Relaxed structures: F-43m ZnSe(110) on Cc Cu2GeSe3(010)

2 cells of ZnSe(110) on 1 of Cu2GeSe3(010), with [1-12] along [100]; the film is strained by −1.5% and −2.3% in the plane and +1.6% along its normal. The learned potential PET-MAD placed the film on the substrate, for up to three pairs of terminations. DFT then relaxed up to 6 Å on each side of the interface, with the rest of the substrate held and the rest of the film rigid, and the same atoms of each slab alone.

The interface (16 Cu, 8 Ge, 44 Se and 20 Zn atoms), relaxed in r2SCAN+rVV10:
88
Lattice="6.7544 0 0 2.2289 6.4211 0 0 0 56" pbc="T T F"
Se 4.342 0.842 6.88
Se 2.066 3.983 6.975
Ge 4.053 3.005 7.645
Cu 8.474 6.187 7.772
Cu 3.401 0.118 8.974
Se 1.08 0.874 9.119
Cu 7.79 3.293 9.051
Se 5.524 4.112 9.082
Ge 6.646 0.155 11.02
Cu 4.47 3.204 11.046
Se 2.186 4.075 11.044
Se 4.372 0.816 11.059
Se 1.094 0.86 13.049
Se 5.472 4.036 13.047
Cu 3.364 0 13.057
Ge 7.739 3.352 13.073
Cu 6.667 0.034 14.963
Se 4.432 0.865 15.003
Cu 4.404 3.244 15.031
Se 2.169 4.075 14.991
Ge 3.247 0.141 16.92
Se 0.981 0.826 16.947
Cu 7.855 3.211 16.937
Se 5.585 4.07 16.945
Cu 6.741 0 18.948
Se 4.471 0.86 18.94
Se 2.095 4.036 18.939
Ge 4.362 3.352 18.965
Cu 3.29 0.034 20.855
Se 1.054 0.865 20.895
Cu 7.782 3.244 20.922
Se 5.546 4.075 20.882
Ge 6.624 0.141 22.812
Se 4.358 0.826 22.838
Cu 4.478 3.211 22.829
Se 2.208 4.07 22.837
Cu 3.361 0.015 24.845
Se 1.089 0.872 24.835
Se 5.475 4.052 24.809
Ge 7.733 3.365 24.851
Cu 6.637 0.033 26.736
Se 4.42 0.887 26.8
Cu 4.4 3.256 26.771
Se 2.178 4.082 26.754
Ge 3.278 0.045 28.688
Se 1.026 0.883 28.675
Cu 7.797 3.279 28.681
Se 5.541 4.069 28.705
Zn 0.003 0.01 30.705
Se 4.43 0.895 30.71
Zn 4.382 3.392 30.726
Se 2.094 4.05 30.688
Se 1.013 0.885 32.744
Zn 7.832 3.317 32.733
Zn 3.284 0.069 32.756
Se 5.526 4.074 32.76
Zn 6.692 0.085 34.773
Se 4.403 0.876 34.763
Zn 4.422 3.3 34.779
Se 2.14 4.088 34.781
Zn 3.311 0.087 36.798
Se 1.028 0.877 36.799
Zn 7.803 3.297 36.798
Se 5.519 4.088 36.799
Zn 6.689 0.087 38.825
Se 4.405 0.877 38.826
Zn 4.426 3.297 38.825
Se 2.142 4.088 38.826
Zn 3.311 0.087 40.852
Se 1.028 0.877 40.853
Zn 7.803 3.297 40.852
Se 5.519 4.088 40.853
Zn 6.689 0.087 42.88
Se 4.405 0.877 42.88
Zn 4.426 3.297 42.88
Se 2.142 4.088 42.88
Zn 3.297 0.081 44.875
Se 1.008 0.868 44.927
Zn 7.788 3.292 44.875
Se 5.5 4.079 44.927
Se 4.403 0.885 46.895
Se 2.14 4.096 46.895
Zn 6.698 0.104 47.019
Zn 4.435 3.314 47.019
Zn 7.463 3.062 48.485
Zn 5.2 6.272 48.485
Se 0.909 0.801 49.133
Se 5.401 4.012 49.133

The strained slab of F-43m ZnSe(110) alone (20 Se and 20 Zn atoms), relaxed in r2SCAN+rVV10:
40
Lattice="6.7544 0 0 2.2289 6.4211 0 0 0 32" pbc="T T F"
Se 4.288 0.792 6.705
Se 2.026 4.002 6.706
Zn 4.085 3.052 7.355
Zn 8.577 6.262 7.355
Zn 3.323 0.099 8.82
Zn 7.814 3.309 8.822
Se 1.027 0.879 8.944
Se 5.519 4.089 8.944
Se 4.385 0.864 10.914
Se 2.123 4.075 10.915
Zn 6.675 0.079 10.965
Zn 4.412 3.29 10.965
Zn 3.31 0.088 12.961
Se 1.027 0.878 12.961
Zn 7.802 3.299 12.961
Se 5.519 4.089 12.961
Zn 6.688 0.088 14.988
Se 4.404 0.878 14.988
Zn 4.425 3.299 14.988
Se 2.141 4.089 14.988
Zn 3.31 0.088 17.015
Se 1.027 0.878 17.015
Zn 7.802 3.299 17.015
Se 5.519 4.089 17.015
Zn 6.688 0.088 19.042
Se 4.404 0.878 19.043
Zn 4.425 3.299 19.042
Se 2.141 4.089 19.043
Zn 3.296 0.082 21.037
Zn 7.787 3.293 21.037
Se 1.007 0.869 21.089
Se 5.499 4.08 21.089
Se 4.402 0.886 23.057
Se 2.139 4.097 23.057
Zn 6.697 0.105 23.182
Zn 4.434 3.315 23.182
Zn 7.462 3.063 24.647
Zn 5.199 6.274 24.647
Se 0.908 0.802 25.296
Se 5.4 4.013 25.296
